Relaxed structures from a DFT study of these cases:
- the reaction Ru(tmm)(CO)3 → Ru(tmm)(CO)2* + CO* (Ru(tmm)(CO)3 = tricarbonyl(trimethylenemethane)ruthenium) on bare W(110)
- the reaction Ru(tmm)(CO)3 → Ru(CO)3* + tmm* (Ru(tmm)(CO)3 = tricarbonyl(trimethylenemethane)ruthenium) on bare W(110)
- the reaction Ru(tmm)(CO)3 → C7H5O3Ru* + H* (by C-H scission; Ru(tmm)(CO)3 = tricarbonyl(trimethylenemethane)ruthenium) on bare W(110)
- tricarbonyl(trimethylenemethane)ruthenium adsorbed on bare W(110)

They can include metastable forms and reference structures, such as a clean host or a free molecule. Learned potentials proposed many of the starting structures, and made any amorphous part.

A slab (C7H6O3RuW64), relaxed in r2SCAN+rVV10 with the first 32 atoms held:
81
Lattice="10.9511 0 0 -3.6504 10.3248 0 0 0 27.5" pbc="T T F"
W 0.913 1.291 6
W 3.65 1.291 6
W 6.388 1.291 6
W 9.126 1.291 6
W 0 3.872 6
W 2.738 3.872 6
W 5.476 3.872 6
W 8.213 3.872 6
W -0.913 6.453 6
W 1.825 6.453 6
W 4.563 6.453 6
W 7.301 6.453 6
W -1.825 9.034 6
W 0.913 9.034 6
W 3.65 9.034 6
W 6.388 9.034 6
W 0 0 8.235
W 2.738 0 8.235
W 5.476 0 8.235
W 8.213 0 8.235
W -0.913 2.581 8.235
W 1.825 2.581 8.235
W 4.563 2.581 8.235
W 7.301 2.581 8.235
W -1.825 5.162 8.235
W 0.913 5.162 8.235
W 3.65 5.162 8.235
W 6.388 5.162 8.235
W -2.738 7.744 8.235
W 0 7.744 8.235
W 2.738 7.744 8.235
W 5.476 7.744 8.235
W -1.788 9.055 10.449
W 0.889 1.309 10.489
W 3.651 1.294 10.476
W 6.399 1.284 10.457
W 9.123 1.27 10.46
W 8.205 3.836 10.454
W -0.01 3.881 10.507
W 2.721 3.881 10.483
W 5.466 3.851 10.451
W 4.579 6.448 10.499
W -0.905 6.467 10.467
W 1.828 6.469 10.48
W 7.297 6.456 10.474
W 0.938 9.037 10.478
W 3.681 9.023 10.492
W 6.407 9.029 10.491
W 0.001 0.004 12.638
W 2.71 0.042 12.632
W 4.553 2.588 12.615
W 7.291 2.558 12.59
W 3.619 5.104 12.625
W 9.043 5.15 12.587
W -2.664 7.822 12.644
W 1.836 10.316 12.646
W 4.592 10.281 12.627
W 1.864 2.548 12.652
W 6.391 5.109 12.691
W 0.868 5.162 12.731
W 2.839 7.673 12.688
W 10.005 2.597 12.822
W 5.49 7.695 12.757
W 0.082 7.791 12.788
C 7.756 6.433 14.1
C -0.536 4.453 14.24
O 6.427 6.276 14.42
C 0.383 9.552 14.373
C 1.599 7.445 14.623
H 1.382 10.111 14.595
O -0.636 3.193 14.712
H 2.569 8.042 14.709
H -0.414 10.181 14.831
Ru -1.416 6.14 14.93
C 0.446 8.228 15.017
H 1.7 6.502 15.157
C -0.463 7.745 16.032
H -1.244 8.452 16.313
C 8.92 5.392 16.524
H 0.027 7.314 16.903
O 8.486 4.899 17.467

A slab (C7H6O3RuW64), relaxed in r2SCAN+rVV10 with the first 32 atoms held:
81
Lattice="10.9511 0 0 -3.6504 10.3248 0 0 0 27.5" pbc="T T F"
W 0.913 1.291 6
W 3.65 1.291 6
W 6.388 1.291 6
W 9.126 1.291 6
W 0 3.872 6
W 2.738 3.872 6
W 5.476 3.872 6
W 8.213 3.872 6
W -0.913 6.453 6
W 1.825 6.453 6
W 4.563 6.453 6
W 7.301 6.453 6
W -1.825 9.034 6
W 0.913 9.034 6
W 3.65 9.034 6
W 6.388 9.034 6
W 0 0 8.235
W 2.738 0 8.235
W 5.476 0 8.235
W 8.213 0 8.235
W -0.913 2.581 8.235
W 1.825 2.581 8.235
W 4.563 2.581 8.235
W 7.301 2.581 8.235
W -1.825 5.162 8.235
W 0.913 5.162 8.235
W 3.65 5.162 8.235
W 6.388 5.162 8.235
W -2.738 7.744 8.235
W 0 7.744 8.235
W 2.738 7.744 8.235
W 5.476 7.744 8.235
W 6.408 1.309 10.445
W 8.202 3.846 10.445
W -0.929 6.417 10.444
W 0.941 9.062 10.445
W 0.928 1.275 10.491
W 3.661 1.295 10.487
W 9.145 1.277 10.48
W -0.011 3.862 10.473
W 2.709 3.883 10.483
W 5.457 3.885 10.474
W 7.3 6.442 10.487
W 1.824 6.454 10.534
W 4.543 6.476 10.483
W -1.832 9.039 10.49
W 3.656 9.048 10.473
W 6.408 9.025 10.491
W -0.069 7.793 12.543
W 5.524 0.041 12.641
W -0.899 2.585 12.622
W 1.837 2.587 12.627
W 4.564 2.603 12.612
W 7.302 2.58 12.593
W 9.104 5.103 12.641
W 6.368 5.154 12.612
W 5.474 7.73 12.626
W 4.563 10.311 12.622
W 2.752 0.045 12.746
W 3.693 5.133 12.71
W 8.176 7.715 12.745
W -3.586 10.279 12.659
W 0.866 5.139 12.809
W 2.745 7.794 12.809
C -0.673 6.345 14.024
C 1.086 8.849 14.023
C 2.536 5.961 14.31
O -1.987 6.328 14.388
O 0.669 10.094 14.39
O 3.468 5.296 14.859
Ru 0.989 7.047 14.927
H -1.251 7.482 16.607
C -0.261 7.92 16.588
H -0.197 9.001 16.603
C 0.76 5.748 16.74
C 2.131 7.724 16.734
H -0.21 5.268 16.78
H 2.241 8.801 16.769
H 1.629 5.118 16.882
H 3.026 7.131 16.876
C 0.856 7.146 17.016

A slab (C7H6O3RuW64), relaxed in r2SCAN+rVV10 with the first 32 atoms held:
81
Lattice="10.9511 0 0 -3.6504 10.3248 0 0 0 27.5" pbc="T T F"
W 0.913 1.291 6
W 3.65 1.291 6
W 6.388 1.291 6
W 9.126 1.291 6
W 0 3.872 6
W 2.738 3.872 6
W 5.476 3.872 6
W 8.213 3.872 6
W -0.913 6.453 6
W 1.825 6.453 6
W 4.563 6.453 6
W 7.301 6.453 6
W -1.825 9.034 6
W 0.913 9.034 6
W 3.65 9.034 6
W 6.388 9.034 6
W 0 0 8.235
W 2.738 0 8.235
W 5.476 0 8.235
W 8.213 0 8.235
W -0.913 2.581 8.235
W 1.825 2.581 8.235
W 4.563 2.581 8.235
W 7.301 2.581 8.235
W -1.825 5.162 8.235
W 0.913 5.162 8.235
W 3.65 5.162 8.235
W 6.388 5.162 8.235
W -2.738 7.744 8.235
W 0 7.744 8.235
W 2.738 7.744 8.235
W 5.476 7.744 8.235
W 3.684 1.315 10.44
W 7.294 6.432 10.449
W 0.913 1.291 10.48
W 6.384 1.303 10.487
W 9.14 1.276 10.481
W 0 3.87 10.477
W 2.752 3.878 10.474
W 5.482 3.885 10.46
W 8.22 3.858 10.481
W -0.933 6.45 10.468
W 1.799 6.463 10.484
W 4.551 6.46 10.471
W -1.825 9.022 10.48
W 0.912 9.028 10.514
W 3.641 9.046 10.476
W 6.4 9.027 10.493
W 2.718 0.125 12.602
W -0.894 2.539 12.648
W 1.781 2.611 12.621
W 7.328 2.569 12.613
W 3.644 5.141 12.624
W -1.832 5.179 12.627
W 0.889 5.168 12.624
W 6.387 5.162 12.601
W 5.461 7.731 12.611
W 4.574 10.301 12.626
W 4.566 2.614 12.723
W 2.8 7.676 12.705
W 8.208 7.688 12.662
W 1.849 10.311 12.744
W -0.016 7.735 12.804
W 7.28 10.308 12.757
C -1.612 9.061 14.007
C 4.425 0.989 14.3
C 1.463 8.188 14.373
O -2.918 8.955 14.391
O 4.45 2.168 14.792
O 2.517 7.688 14.85
Ru 0.115 9.531 14.973
H 1.624 0.227 16.512
C 2.695 0.38 16.579
H 3.049 1.401 16.638
H -1.675 8.157 16.672
C -0.608 8.339 16.711
H 5.335 0.502 16.943
H 0.031 7.481 16.882
C 1.273 9.827 16.871
C -0.131 9.643 17.049
H 1.947 9.002 17.062

A slab (C7H6O3RuW64), relaxed in r2SCAN+rVV10 with the first 32 atoms held:
81
Lattice="10.9511 0 0 -3.6504 10.3248 0 0 0 27.5" pbc="T T F"
W 0.913 1.291 6
W 3.65 1.291 6
W 6.388 1.291 6
W 9.126 1.291 6
W 0 3.872 6
W 2.738 3.872 6
W 5.476 3.872 6
W 8.213 3.872 6
W -0.913 6.453 6
W 1.825 6.453 6
W 4.563 6.453 6
W 7.301 6.453 6
W -1.825 9.034 6
W 0.913 9.034 6
W 3.65 9.034 6
W 6.388 9.034 6
W 0 0 8.235
W 2.738 0 8.235
W 5.476 0 8.235
W 8.213 0 8.235
W -0.913 2.581 8.235
W 1.825 2.581 8.235
W 4.563 2.581 8.235
W 7.301 2.581 8.235
W -1.825 5.162 8.235
W 0.913 5.162 8.235
W 3.65 5.162 8.235
W 6.388 5.162 8.235
W -2.738 7.744 8.235
W 0 7.744 8.235
W 2.738 7.744 8.235
W 5.476 7.744 8.235
W 5.463 3.859 10.45
W 0.892 1.302 10.489
W 3.646 1.291 10.475
W 6.394 1.293 10.458
W 9.122 1.273 10.453
W 8.199 3.845 10.458
W -0.003 3.877 10.497
W 2.726 3.882 10.483
W 4.58 6.444 10.489
W -0.904 6.469 10.471
W 1.826 6.472 10.474
W 7.307 6.452 10.486
W -1.798 9.037 10.472
W 0.928 9.039 10.478
W 3.668 9.034 10.479
W 6.409 9.028 10.49
W 2.699 0.028 12.64
W 5.473 0.005 12.642
W 4.546 2.595 12.616
W 7.294 2.567 12.584
W 3.652 5.131 12.624
W 9.101 5.142 12.573
W -3.647 10.316 12.636
W 4.574 10.307 12.623
W 1.871 2.549 12.651
W 0.9 5.157 12.717
W 2.814 7.701 12.681
W -2.709 7.758 12.721
W 5.463 7.764 12.657
W 10.01 2.58 12.795
W 6.405 5.141 12.771
W 0.082 7.791 12.795
C -0.449 4.38 14.211
C 7.859 6.272 14.224
C 0.364 9.571 14.381
C 1.628 7.495 14.643
H 1.363 10.138 14.589
O -0.571 3.133 14.697
O 6.725 5.746 14.684
H 2.584 8.118 14.7
Ru -1.243 6.112 14.89
H -0.424 10.197 14.855
C 0.466 8.257 15.048
H 1.758 6.559 15.182
C -0.421 7.78 16.07
H -1.224 8.46 16.346
C -1.766 5.331 16.517
H 0.07 7.335 16.932
O 8.824 4.826 17.481

A slab (C7H6O3RuW64), relaxed in r2SCAN+rVV10 with the first 32 atoms held:
81
Lattice="10.9511 0 0 -3.6504 10.3248 0 0 0 27.5" pbc="T T F"
W 0.913 1.291 6
W 3.65 1.291 6
W 6.388 1.291 6
W 9.126 1.291 6
W 0 3.872 6
W 2.738 3.872 6
W 5.476 3.872 6
W 8.213 3.872 6
W -0.913 6.453 6
W 1.825 6.453 6
W 4.563 6.453 6
W 7.301 6.453 6
W -1.825 9.034 6
W 0.913 9.034 6
W 3.65 9.034 6
W 6.388 9.034 6
W 0 0 8.235
W 2.738 0 8.235
W 5.476 0 8.235
W 8.213 0 8.235
W -0.913 2.581 8.235
W 1.825 2.581 8.235
W 4.563 2.581 8.235
W 7.301 2.581 8.235
W -1.825 5.162 8.235
W 0.913 5.162 8.235
W 3.65 5.162 8.235
W 6.388 5.162 8.235
W -2.738 7.744 8.235
W 0 7.744 8.235
W 2.738 7.744 8.235
W 5.476 7.744 8.235
W 2.749 3.912 10.44
W 6.371 9.021 10.45
W 0.902 1.287 10.48
W 3.651 1.291 10.48
W 6.386 1.29 10.477
W 9.13 1.27 10.469
W 8.232 3.85 10.483
W -0.005 3.87 10.515
W 5.477 3.888 10.474
W -0.898 6.448 10.476
W 7.311 6.444 10.471
W 1.838 6.453 10.486
W 4.573 6.463 10.459
W -1.836 9.042 10.493
W 0.894 9.042 10.481
W 3.636 9.036 10.48
W 5.429 0.003 12.648
W 8.231 -0.001 12.627
W 4.606 2.548 12.621
W 1.95 2.605 12.603
W 7.314 2.56 12.624
W 6.37 5.149 12.623
W -0.026 7.746 12.626
W 5.475 7.742 12.601
W 8.206 7.726 12.611
W 2.718 7.764 12.613
W 0.891 5.18 12.747
W 3.68 5.177 12.722
W 9.041 5.199 12.704
W 7.251 10.301 12.662
W 10.036 2.562 12.804
W -0.922 10.3 12.757
C 0.863 1.502 14.007
C 2.204 4.492 14.297
O 1.202 0.236 14.391
C -0.972 4.121 14.368
O 3.307 4.911 14.791
O 9.15 4.941 14.849
Ru 0.737 3.288 14.971
H 2.39 1.597 16.522
C 2.188 2.66 16.584
H 3.04 3.325 16.643
H 0.008 1.156 16.676
C -0.164 2.224 16.713
H 9.769 2.554 16.88
C 0.637 4.486 16.865
H 1.45 5.198 16.937
C 0.916 3.098 17.049
H -0.362 4.859 17.052

A slab (C7H6O3RuW64), relaxed in r2SCAN+rVV10 with the first 32 atoms held:
81
Lattice="10.9511 0 0 -3.6504 10.3248 0 0 0 27.5" pbc="T T F"
W 0.913 1.291 6
W 3.65 1.291 6
W 6.388 1.291 6
W 9.126 1.291 6
W 0 3.872 6
W 2.738 3.872 6
W 5.476 3.872 6
W 8.213 3.872 6
W -0.913 6.453 6
W 1.825 6.453 6
W 4.563 6.453 6
W 7.301 6.453 6
W -1.825 9.034 6
W 0.913 9.034 6
W 3.65 9.034 6
W 6.388 9.034 6
W 0 0 8.235
W 2.738 0 8.235
W 5.476 0 8.235
W 8.213 0 8.235
W -0.913 2.581 8.235
W 1.825 2.581 8.235
W 4.563 2.581 8.235
W 7.301 2.581 8.235
W -1.825 5.162 8.235
W 0.913 5.162 8.235
W 3.65 5.162 8.235
W 6.388 5.162 8.235
W -2.738 7.744 8.235
W 0 7.744 8.235
W 2.738 7.744 8.235
W 5.476 7.744 8.235
W 8.237 3.881 10.424
W 0.911 1.293 10.48
W 3.641 1.294 10.484
W 6.356 1.285 10.454
W 9.136 1.282 10.479
W 0.006 3.898 10.454
W 2.757 3.856 10.491
W 5.47 3.879 10.478
W 7.308 6.447 10.492
W -0.918 6.468 10.489
W 1.819 6.455 10.485
W 4.557 6.452 10.469
W -1.841 9.047 10.496
W 0.907 9.037 10.474
W 3.648 9.033 10.473
W 6.393 9.039 10.492
W 7.263 2.609 12.548
W 8.169 0.004 12.648
W 1.854 2.576 12.636
W 0.948 5.127 12.635
W 3.655 5.172 12.64
W 6.349 5.215 12.637
W 2.729 7.736 12.636
W 5.415 7.76 12.619
W -0.94 10.319 12.638
W 1.797 10.286 12.597
W -0.854 2.573 12.66
W -0.032 7.706 12.684
W 8.134 7.738 12.676
W 4.589 2.581 12.821
W -1.807 5.134 12.76
W -3.633 10.312 12.812
C 9.923 1.378 14.41
C 6.356 2.653 14.416
C -0.382 5.982 14.412
C 8.118 6.208 14.522
H -0.283 7.1 14.665
H 8.225 7.327 14.719
O 10.415 0.295 14.854
O 5.24 2.504 14.949
Ru 8.422 2.619 14.857
H 0.492 5.469 14.868
C -1.658 5.451 14.957
H 7.182 5.879 14.995
C 9.191 4.356 15.92
H -0.793 4.048 16.316
C 8.018 1.774 16.5
H 8.493 4.575 16.726
O 7.751 1.194 17.453

A slab (C7H6O3RuW64), relaxed in r2SCAN+rVV10 with the first 32 atoms held:
81
Lattice="10.9511 0 0 -3.6504 10.3248 0 0 0 27.5" pbc="T T F"
W 0.913 1.291 6
W 3.65 1.291 6
W 6.388 1.291 6
W 9.126 1.291 6
W 0 3.872 6
W 2.738 3.872 6
W 5.476 3.872 6
W 8.213 3.872 6
W -0.913 6.453 6
W 1.825 6.453 6
W 4.563 6.453 6
W 7.301 6.453 6
W -1.825 9.034 6
W 0.913 9.034 6
W 3.65 9.034 6
W 6.388 9.034 6
W 0 0 8.235
W 2.738 0 8.235
W 5.476 0 8.235
W 8.213 0 8.235
W -0.913 2.581 8.235
W 1.825 2.581 8.235
W 4.563 2.581 8.235
W 7.301 2.581 8.235
W -1.825 5.162 8.235
W 0.913 5.162 8.235
W 3.65 5.162 8.235
W 6.388 5.162 8.235
W -2.738 7.744 8.235
W 0 7.744 8.235
W 2.738 7.744 8.235
W 5.476 7.744 8.235
W 0.9 1.278 10.445
W -1.786 9.047 10.447
W 3.646 1.293 10.499
W 6.389 1.294 10.471
W 9.119 1.29 10.474
W 0.007 3.863 10.485
W 2.736 3.876 10.47
W 5.468 3.87 10.49
W 8.198 3.859 10.464
W -0.914 6.448 10.474
W 1.817 6.448 10.489
W 7.296 6.442 10.489
W 4.58 6.467 10.486
W 0.931 9.031 10.475
W 3.664 9.037 10.477
W 6.386 9.037 10.463
W 2.714 0.009 12.632
W 10.934 0.036 12.61
W 4.609 2.549 12.644
W 7.293 2.581 12.627
W 10.035 2.573 12.636
W 2.754 7.682 12.65
W 8.173 7.85 12.614
W 4.558 10.281 12.627
W 1.857 2.608 12.719
W -1.766 5.081 12.679
W 3.678 5.13 12.659
W 0.878 5.156 12.692
W 6.439 5.17 12.731
W 5.429 7.751 12.742
W 1.792 10.288 12.679
W -0.029 7.738 12.765
C 2.702 3.77 14.097
C 7.166 6.951 14.183
C 0.314 9.361 14.445
O 5.938 6.58 14.503
C 1.415 7.131 14.47
Ru -1.947 6.459 14.744
H 2.432 7.634 14.661
H 1.331 9.836 14.683
O 3.327 4.596 14.813
H -0.45 9.983 14.949
H 1.456 6.152 14.967
C 0.309 7.96 14.978
C 8.439 5.18 16.022
C -0.547 7.444 16.022
H -1.183 8.182 16.513
O 8.054 4.339 16.702
H -0.059 6.781 16.732

A slab (C7H6O3RuW64), relaxed in r2SCAN+rVV10 with the first 32 atoms held:
81
Lattice="10.9511 0 0 -3.6504 10.3248 0 0 0 27.5" pbc="T T F"
W 0.913 1.291 6
W 3.65 1.291 6
W 6.388 1.291 6
W 9.126 1.291 6
W 0 3.872 6
W 2.738 3.872 6
W 5.476 3.872 6
W 8.213 3.872 6
W -0.913 6.453 6
W 1.825 6.453 6
W 4.563 6.453 6
W 7.301 6.453 6
W -1.825 9.034 6
W 0.913 9.034 6
W 3.65 9.034 6
W 6.388 9.034 6
W 0 0 8.235
W 2.738 0 8.235
W 5.476 0 8.235
W 8.213 0 8.235
W -0.913 2.581 8.235
W 1.825 2.581 8.235
W 4.563 2.581 8.235
W 7.301 2.581 8.235
W -1.825 5.162 8.235
W 0.913 5.162 8.235
W 3.65 5.162 8.235
W 6.388 5.162 8.235
W -2.738 7.744 8.235
W 0 7.744 8.235
W 2.738 7.744 8.235
W 5.476 7.744 8.235
W 8.238 3.905 10.42
W 0.897 9.034 10.444
W 3.611 9.013 10.45
W 0.905 1.304 10.499
W 3.641 1.301 10.537
W 6.381 1.275 10.486
W 9.124 1.284 10.479
W 0.026 3.893 10.471
W 2.767 3.859 10.478
W 5.487 3.861 10.495
W 1.826 6.447 10.473
W 4.561 6.436 10.465
W -0.913 6.473 10.476
W 7.318 6.451 10.487
W 6.361 9.029 10.457
W -1.848 9.053 10.49
W -0.913 2.685 12.605
W 7.356 2.66 12.604
W 3.675 5.112 12.637
W 1.001 5.162 12.604
W 6.373 5.167 12.639
W 2.738 7.737 12.599
W 5.435 7.722 12.6
W -0.016 7.763 12.631
W -0.951 10.261 12.627
W 8.116 7.773 12.675
W 4.498 10.228 12.697
W 1.828 10.28 12.703
W 7.252 10.313 12.734
W 4.558 2.542 12.782
W -1.818 5.175 12.808
W 1.808 2.563 12.867
C 6.819 1.255 14.018
C 0.225 1.502 14.137
O 5.491 1.194 14.419
C -0.243 6.172 14.366
Ru 8.994 1.216 14.532
C 8.226 6.299 14.634
H -0.123 7.247 14.699
O 1.221 2.14 14.781
H 0.638 5.601 14.756
H 8.305 7.411 14.789
C -1.493 5.586 14.902
C 9.447 4.172 15.023
H 7.333 5.917 15.133
H -0.562 3.701 15.285
H 8.547 3.725 15.435
C 5.531 10.32 15.985
O 5.682 9.487 16.76
